Relaxed structures: Fm-3m Al(111) on P6/mmm AlB2(0001)

13 cells of Al(111) on 12 of AlB2(0001), with [13-4] along [1-100]; the film is strained by +2.1% and +2.1% in the plane and −1.5% along its normal. The learned potential PET-MAD placed the film on the substrate, for up to three pairs of terminations. DFT then relaxed up to 6 Å on each side of the interface, with the rest of the substrate held and the rest of the film rigid, and the same atoms of each slab alone.

The interface (Al126B96), relaxed in r2SCAN+rVV10:
222
Lattice="0 10.3518 0 -8.965 -5.1759 0 0 0 38.4" pbc="T T F"
Al -8.96 -5.167 6.872
Al -7.466 -2.579 6.872
Al -4.478 -2.579 6.872
Al -8.96 0.009 6.872
Al -5.972 0.009 6.872
Al -2.984 0.009 6.872
Al -7.466 2.597 6.872
Al -4.478 2.597 6.872
Al -1.49 2.597 6.872
Al -5.972 5.185 6.872
Al -2.984 5.185 6.872
Al -1.49 7.773 6.872
B -7.464 -4.31 8.654
B -8.96 -3.447 8.655
B -5.972 -3.447 8.655
B -8.958 -1.722 8.654
B -5.97 -1.722 8.654
B -2.982 -1.722 8.654
B -7.466 -0.859 8.655
B -4.478 -0.859 8.655
B -1.489 -0.859 8.655
B -7.464 0.866 8.654
B -4.476 0.866 8.654
B -1.488 0.866 8.654
B -8.96 1.729 8.655
B -5.972 1.729 8.655
B -2.983 1.729 8.655
B -8.958 3.454 8.654
B -5.97 3.454 8.654
B -2.982 3.454 8.654
B -7.466 4.317 8.655
B -4.478 4.317 8.655
B -1.489 4.317 8.655
B -4.476 6.042 8.654
B -1.488 6.042 8.654
B -2.983 6.905 8.655
Al -7.472 -2.584 10.243
Al -4.484 -2.584 10.243
Al -5.978 0.004 10.243
Al -2.99 0.004 10.243
Al -0.001 0.004 10.243
Al -7.472 2.592 10.243
Al -4.484 2.592 10.243
Al -1.496 2.592 10.243
Al -5.978 5.18 10.243
Al -2.99 5.18 10.243
Al -0.001 5.18 10.243
Al -1.496 7.768 10.243
B -7.471 -4.313 11.868
B -5.977 -3.451 11.868
B -5.977 -1.725 11.868
B -2.988 -1.725 11.868
B -7.471 -0.863 11.868
B -4.482 -0.863 11.868
B -1.494 -0.863 11.868
B -7.471 0.863 11.868
B -4.482 0.863 11.868
B -1.494 0.863 11.868
B -5.977 1.725 11.868
B -2.988 1.725 11.868
B 0 1.725 11.868
B -5.977 3.451 11.868
B -2.988 3.451 11.868
B 0 3.451 11.868
B -7.471 4.313 11.868
B -4.482 4.313 11.868
B -1.494 4.313 11.868
B -4.482 6.039 11.868
B -1.494 6.039 11.868
B -2.988 6.901 11.868
B 0 6.901 11.868
B 0 8.627 11.868
Al -7.471 -2.588 13.501
Al -4.482 -2.588 13.501
Al -5.977 0 13.501
Al -2.988 0 13.501
Al 0 0 13.501
Al -7.471 2.588 13.501
Al -4.482 2.588 13.501
Al -1.494 2.588 13.501
Al -5.977 5.176 13.501
Al -2.988 5.176 13.501
Al 0 5.176 13.501
Al -1.494 7.764 13.501
B -8.963 -3.454 15.122
B -5.979 -1.729 15.124
B -7.472 -0.865 15.125
B -4.483 -0.867 15.124
B -1.494 -0.863 15.122
B -7.472 0.864 15.123
B -4.482 0.859 15.124
B -1.494 0.861 15.114
B -5.974 1.724 15.122
B -2.983 1.72 15.121
B -5.973 3.45 15.121
B -2.987 3.449 15.119
B -0.002 3.452 15.118
B -7.47 4.311 15.12
B -4.48 4.31 15.11
B -1.492 4.313 15.113
B -7.47 6.037 15.115
B -4.483 6.036 15.12
B -1.495 6.039 15.118
B -5.98 6.896 15.12
B -2.99 6.901 15.111
B 0.001 6.905 15.119
B -2.99 8.622 15.119
B 0 8.626 15.113
Al -7.458 -2.586 16.811
Al -4.483 -2.575 16.809
Al -8.952 -0.01 16.804
Al -5.975 -0.003 16.798
Al -2.998 0.004 16.814
Al -7.471 2.569 16.808
Al -4.491 2.573 16.806
Al -1.492 2.581 16.803
Al -5.978 5.17 16.802
Al -2.987 5.171 16.795
Al -1.494 7.762 16.802
Al 0 10.347 16.809
B -1.483 0.866 18.245
B -4.482 4.316 18.245
B -1.5 4.304 18.244
B -7.464 6.022 18.24
B -2.982 6.89 18.241
B -0.01 8.62 18.242
B -8.96 -1.726 18.296
B -7.475 -0.862 18.349
B -4.481 -0.871 18.35
B -5.972 1.725 18.347
B -2.983 1.725 18.311
B -5.972 3.443 18.296
B -2.987 3.449 18.337
B -4.477 6.034 18.336
B -1.494 6.028 18.341
B -5.976 6.892 18.312
B -0.006 6.896 18.307
B -2.989 8.617 18.309
B -8.956 -3.455 18.369
B -5.979 -1.732 18.37
B -1.498 -0.863 18.363
B -7.47 0.863 18.369
B -4.474 0.857 18.373
B -7.474 4.299 18.366
Al -5.979 -0.001 20.095
Al -8.113 -1.989 20.344
Al -3.197 -0.843 20.348
Al -6.648 2.828 20.336
Al -5.309 -2.813 20.355
Al -8.776 0.816 20.35
Al -1.172 1.169 20.383
Al -3.876 2 20.352
Al -1.859 4.02 20.394
Al -4.584 4.774 20.394
Al -7.365 5.602 20.379
Al -2.569 6.758 20.39
Al -0.438 8.745 20.378
Al -7.568 -0.398 22.545
Al -5.525 1.553 22.542
Al -6.903 -3.19 22.597
Al -4.85 -1.19 22.551
Al -2.773 0.769 22.592
Al -8.271 2.37 22.591
Al -0.702 2.772 22.61
Al -3.458 3.559 22.632
Al -6.207 4.357 22.609
Al -1.384 5.568 22.634
Al -4.148 6.359 22.636
Al -2.079 8.344 22.608
Al -0.002 10.33 22.605
Al -8.527 -3.617 24.883
Al -6.459 -1.626 24.883
Al -1.631 -0.431 24.883
Al -4.39 0.365 24.883
Al -7.148 1.161 24.883
Al -2.321 2.356 24.883
Al -5.079 3.152 24.883
Al -7.838 3.948 24.883
Al -0.252 4.346 24.883
Al -3.01 5.143 24.883
Al -5.769 5.939 24.883
Al -0.942 7.133 24.883
Al -3.7 7.93 24.883
Al -5.309 -2.82 27.145
Al -8.068 -2.024 27.145
Al -3.24 -0.83 27.145
Al -5.999 -0.033 27.145
Al -8.757 0.763 27.145
Al -1.172 1.161 27.145
Al -3.93 1.957 27.145
Al -6.689 2.754 27.145
Al -1.861 3.948 27.145
Al -4.62 4.744 27.145
Al -7.378 5.541 27.145
Al -2.551 6.735 27.145
Al -0.482 8.726 27.145
Al -6.917 -3.22 29.404
Al -4.848 -1.229 29.404
Al -7.607 -0.433 29.404
Al -2.78 0.761 29.404
Al -5.538 1.558 29.404
Al -8.297 2.354 29.404
Al -0.711 2.752 29.404
Al -3.469 3.548 29.404
Al -6.228 4.345 29.404
Al -1.401 5.539 29.404
Al -4.159 6.335 29.404
Al -2.09 8.326 29.404
Al -0.021 10.317 29.404
Al -8.532 -3.618 31.693
Al -6.463 -1.627 31.693
Al -1.636 -0.433 31.693
Al -4.394 0.364 31.693
Al -7.153 1.16 31.693
Al -2.326 2.354 31.693
Al -5.084 3.151 31.693
Al -7.843 3.947 31.693
Al -0.257 4.345 31.693
Al -3.015 5.142 31.693
Al -5.774 5.938 31.693
Al -0.946 7.132 31.693
Al -3.705 7.929 31.693

The strained slab of Fm-3m Al(111) alone (Al78), relaxed in r2SCAN+rVV10:
78
Lattice="0 10.3518 0 -8.965 -5.1759 0 0 0 25.6" pbc="T T F"
Al -5.292 -2.798 7.114
Al -8.05 -2.002 7.114
Al -3.223 -0.807 7.114
Al -5.982 -0.011 7.114
Al -8.74 0.785 7.114
Al -1.154 1.183 7.114
Al -3.913 1.98 7.114
Al -6.671 2.776 7.114
Al -1.844 3.97 7.114
Al -4.602 4.767 7.114
Al -7.36 5.563 7.114
Al -2.533 6.758 7.114
Al -0.464 8.748 7.114
Al -6.895 -3.195 9.422
Al -4.825 -1.204 9.422
Al -7.584 -0.408 9.422
Al -2.757 0.786 9.422
Al -5.515 1.583 9.422
Al -8.273 2.379 9.422
Al -0.688 2.777 9.422
Al -3.446 3.573 9.422
Al -6.205 4.37 9.422
Al -8.963 5.166 9.422
Al -1.377 5.564 9.422
Al -4.136 6.36 9.422
Al -2.067 8.351 9.422
Al -8.515 -3.591 11.669
Al -6.446 -1.6 11.669
Al -1.619 -0.405 11.669
Al -4.377 0.391 11.669
Al -7.135 1.187 11.669
Al -2.308 2.382 11.669
Al -5.067 3.178 11.669
Al -7.825 3.974 11.669
Al -0.239 4.372 11.669
Al -2.998 5.169 11.669
Al -5.756 5.965 11.669
Al -0.929 7.159 11.669
Al -3.687 7.956 11.669
Al -5.296 -2.794 13.931
Al -8.055 -1.998 13.931
Al -3.228 -0.804 13.931
Al -5.986 -0.007 13.931
Al -8.745 0.789 13.931
Al -1.159 1.187 13.931
Al -3.917 1.983 13.931
Al -6.676 2.78 13.931
Al -1.848 3.974 13.931
Al -4.607 4.77 13.931
Al -7.365 5.567 13.931
Al -2.538 6.761 13.931
Al -0.469 8.752 13.931
Al -6.905 -3.194 16.19
Al -4.836 -1.203 16.19
Al -7.594 -0.407 16.19
Al -2.767 0.787 16.19
Al -5.525 1.584 16.19
Al -8.284 2.38 16.19
Al -0.698 2.778 16.19
Al -3.457 3.574 16.19
Al -6.215 4.371 16.19
Al -1.388 5.565 16.19
Al -4.146 6.361 16.19
Al -2.077 8.352 16.19
Al -0.008 10.343 16.19
Al -8.519 -3.592 18.479
Al -6.45 -1.601 18.479
Al -1.623 -0.407 18.479
Al -4.382 0.39 18.479
Al -7.14 1.186 18.479
Al -2.313 2.38 18.479
Al -5.071 3.177 18.479
Al -7.83 3.973 18.479
Al -0.244 4.371 18.479
Al -3.002 5.168 18.479
Al -5.761 5.964 18.479
Al -0.934 7.158 18.479
Al -3.692 7.955 18.479

The interface (Al126B96), relaxed in r2SCAN+rVV10:
222
Lattice="0 10.3518 0 -8.965 -5.1759 0 0 0 38.4" pbc="T T F"
B -7.457 -4.302 6.722
B -8.952 -3.439 6.721
B -5.964 -3.439 6.721
B -8.952 -1.714 6.722
B -5.963 -1.714 6.722
B -2.975 -1.714 6.722
B -7.458 -0.851 6.721
B -4.47 -0.851 6.721
B -1.481 -0.851 6.721
B -7.457 0.874 6.722
B -4.469 0.874 6.722
B -1.481 0.874 6.722
B -8.952 1.737 6.721
B -5.964 1.737 6.721
B -2.975 1.737 6.721
B -8.952 3.462 6.722
B -5.963 3.462 6.722
B -2.975 3.462 6.722
B -7.458 4.325 6.721
B -4.47 4.325 6.721
B -1.481 4.325 6.721
B -4.469 6.05 6.722
B -1.481 6.05 6.722
B -2.975 6.913 6.721
Al -8.953 -5.166 8.227
Al -7.459 -2.578 8.227
Al -4.471 -2.578 8.227
Al -8.953 0.01 8.227
Al -5.965 0.01 8.227
Al -2.977 0.01 8.227
Al -7.459 2.598 8.227
Al -4.471 2.598 8.227
Al -1.482 2.598 8.227
Al -5.965 5.186 8.227
Al -2.977 5.186 8.227
Al -1.482 7.774 8.227
B -8.957 -3.45 9.971
B -8.956 -1.725 9.971
B -5.968 -1.725 9.971
B -7.463 -0.862 9.971
B -4.474 -0.862 9.971
B -7.462 0.863 9.971
B -4.474 0.863 9.971
B -1.485 0.863 9.971
B -8.957 1.726 9.971
B -5.968 1.726 9.971
B -2.98 1.726 9.971
B -8.956 3.451 9.971
B -5.968 3.451 9.971
B -2.98 3.451 9.971
B -7.463 4.314 9.971
B -4.474 4.314 9.971
B -1.486 4.314 9.971
B -7.462 6.039 9.971
B -4.474 6.039 9.971
B -1.485 6.039 9.971
B -5.968 6.902 9.971
B -2.98 6.902 9.971
B -2.98 8.627 9.971
B -1.486 9.49 9.971
Al -7.471 -2.588 11.571
Al -4.482 -2.588 11.571
Al -5.977 0 11.571
Al -2.988 0 11.571
Al 0 0 11.571
Al -7.471 2.588 11.571
Al -4.482 2.588 11.571
Al -1.494 2.588 11.571
Al -5.977 5.176 11.571
Al -2.988 5.176 11.571
Al 0 5.176 11.571
Al -1.494 7.764 11.571
B -7.471 -4.313 13.203
B -5.977 -3.451 13.203
B -5.977 -1.725 13.203
B -2.988 -1.725 13.203
B -7.471 -0.863 13.203
B -4.482 -0.863 13.203
B -1.494 -0.863 13.203
B -7.471 0.863 13.203
B -4.482 0.863 13.203
B -1.494 0.863 13.203
B -5.977 1.725 13.203
B -2.988 1.725 13.203
B 0 1.725 13.203
B -5.977 3.451 13.203
B -2.988 3.451 13.203
B 0 3.451 13.203
B -7.471 4.313 13.203
B -4.482 4.313 13.203
B -1.494 4.313 13.203
B -4.482 6.039 13.203
B -1.494 6.039 13.203
B -2.988 6.901 13.203
B 0 6.901 13.203
B 0 8.627 13.203
Al -7.475 -2.587 14.84
Al -4.483 -2.586 14.836
Al -5.982 0.004 14.841
Al -2.989 0.003 14.842
Al -7.473 2.585 14.841
Al -4.482 2.586 14.841
Al -1.497 2.588 14.843
Al -5.976 5.173 14.838
Al -2.985 5.174 14.841
Al -0.004 5.174 14.842
Al -1.494 7.763 14.841
Al -0.002 10.348 14.84
B -7.477 0.864 16.449
B -2.988 1.725 16.437
B -0.008 1.716 16.449
B -4.474 4.304 16.445
B -1.494 6.042 16.45
B -0.002 8.622 16.444
B -5.987 -1.722 16.463
B -2.989 -1.721 16.462
B -7.482 -0.865 16.473
B -4.484 -0.854 16.453
B -1.493 -0.86 16.468
B -4.486 0.868 16.478
B -1.501 0.86 16.476
B -5.977 1.721 16.471
B -5.976 3.443 16.463
B -2.985 3.449 16.48
B -0.009 3.448 16.471
B -7.468 4.301 16.472
B -1.496 4.312 16.463
B -7.478 6.027 16.46
B -4.482 6.035 16.465
B -5.979 6.896 16.468
B -2.986 6.905 16.468
B -0.002 6.901 16.486
Al -7.555 -2.724 18.116
Al -4.517 -2.498 18.072
Al -8.944 5.083 18.149
Al -5.849 5.114 18.11
Al -6.115 -0.004 18.158
Al -3.076 0.07 18.172
Al -7.436 2.546 18.168
Al -1.501 2.522 18.173
Al -4.413 2.621 18.168
Al -0.05 5.162 18.163
Al -2.887 5.261 18.152
Al -1.481 7.853 18.163
Al -3.01 1.821 20.434
Al -2.278 -1.023 20.474
Al -4.939 -0.196 20.489
Al -7.775 0.679 20.453
Al -0.281 1.162 20.464
Al -5.83 2.641 20.461
Al -8.582 3.458 20.452
Al -0.945 3.862 20.467
Al -3.825 4.541 20.489
Al -1.643 6.52 20.47
Al -7.067 -2.032 20.553
Al -6.583 5.505 20.552
Al -4.372 7.308 20.583
Al -8.756 -2.537 22.739
Al -1.861 0.618 22.724
Al -4.613 1.425 22.725
Al -7.389 2.227 22.733
Al -2.553 3.4 22.721
Al -5.347 4.205 22.749
Al -0.463 5.4 22.727
Al -1.166 8.161 22.735
Al -6.008 -3.345 22.785
Al -3.904 -1.386 22.758
Al -6.664 -0.532 22.757
Al -8.11 5.01 22.753
Al -3.228 6.153 22.759
Al -7.629 -3.776 25.027
Al -5.56 -1.786 25.027
Al -8.319 -0.989 25.027
Al -3.491 0.205 25.027
Al -6.25 1.001 25.027
Al -1.422 2.196 25.027
Al -4.181 2.992 25.027
Al -6.939 3.788 25.027
Al -2.112 4.983 25.027
Al -4.87 5.779 25.027
Al -0.043 6.974 25.027
Al -2.802 7.77 25.027
Al -0.733 9.761 25.027
Al -7.169 -2.184 27.289
Al -2.342 -0.989 27.289
Al -5.1 -0.193 27.289
Al -7.859 0.603 27.289
Al -0.273 1.001 27.289
Al -3.031 1.798 27.289
Al -5.79 2.594 27.289
Al -8.548 3.39 27.289
Al -0.963 3.788 27.289
Al -3.721 4.585 27.289
Al -6.479 5.381 27.289
Al -1.652 6.575 27.289
Al -4.411 7.372 27.289
Al -6.019 -3.38 29.548
Al -8.777 -2.584 29.548
Al -3.95 -1.389 29.548
Al -6.708 -0.593 29.548
Al -1.881 0.602 29.548
Al -4.64 1.398 29.548
Al -7.398 2.194 29.548
Al -2.571 3.389 29.548
Al -5.329 4.185 29.548
Al -8.088 4.981 29.548
Al -0.502 5.379 29.548
Al -3.26 6.176 29.548
Al -1.192 8.166 29.548
Al -7.633 -3.777 31.837
Al -5.565 -1.787 31.837
Al -8.323 -0.991 31.837
Al -3.496 0.204 31.837
Al -6.254 1 31.837
Al -1.427 2.195 31.837
Al -4.186 2.991 31.837
Al -6.944 3.787 31.837
Al -2.117 4.982 31.837
Al -4.875 5.778 31.837
Al -0.048 6.973 31.837
Al -2.806 7.769 31.837
Al -0.737 9.759 31.837
